CdAt2 (P63mc)

CdAt2 was modelled from SnAt2 (P63mc; itself a constructed crystal) by replacing Sn by Cd.

Structure relaxed by r2SCAN+rVV10 in the program VASP. Also run on that structure: the hybrid HSE06 (VASP) and the hybrid RS-DDH (VASP). Relaxed separately: rev-vdW-DF2 (VASP).

Computing times, on virtual CPUs of a shared Intel Xeon server
Method | k-points | One run
r2SCAN+rVV10 (VASP) | 7×7×2 | 4.1 min on 2 CPUs
rev-vdW-DF2 (VASP) | 7×7×2 | 1.8 min on 1 CPU
RS-DDH (VASP) | 4×4×1 | 2.3 min on 2 CPUs
HSE06 (VASP) | 4×4×1 | 2.8 min on 2 CPUs
One run is the wall time to compute the 6-atom cell from scratch, at fixed geometry with those k-points, plus any analysis of its bands, orbitals and charges, which differs between methods. One run of RS-DDH (VASP) leaves out the run for its permittivity.

Spin-orbit coupling splits the 6p bands of At by 2 eV or more, so the gaps, masses and densities of states of a method without it are rough. RS-DDH is a range-separated dielectric-dependent hybrid on PBE, with a quarter of exact exchange within the Thomas-Fermi range and a share 1/ε∞ beyond it. By the cell's electronic permittivity in PBEsol, 1/ε∞ is 14.4%.

The crystal is hexagonal (P63mc). Its primitive cell in JSON:
{"lattice_angstrom": [[4.3607, 0.0, 0.0], [-2.1803, 3.7765, 0.0], [0.0, 0.0, 14.1581]], "species": ["Cd", "Cd", "At", "At", "At", "At"], "fractional": [[0.3333, 0.6667, 0.0003], [0.6667, 0.3333, 0.5003], [0.0, 0.0, 0.127], [0.0, 0.0, 0.627], [0.3333, 0.6667, 0.3737], [0.6667, 0.3333, 0.8737]]}

Cd has 6 At at 3.09 Å.

Property | r2SCAN+rVV10 | HSE06 | rev-vdW-DF2 | RS-DDH
Band gap (eV) | 1.77 | 2.15 | 1.16 | 2.20
Formation energy (eV/atom) | −0.772 | n/a | −0.611 | n/a
Volume per atom (Å³) | 38.86 | n/a | 38.90 | n/a
Harmonic-mean electron mass (m_e) | 0.136 | n/a | 0.109 | n/a
Harmonic-mean hole mass (m_e) | 0.58 | n/a | 0.57 | n/a

In r2SCAN+rVV10 the gap is nearly direct; the valence edge is mainly At p; the conduction edge is mainly Cd s, At s and At p.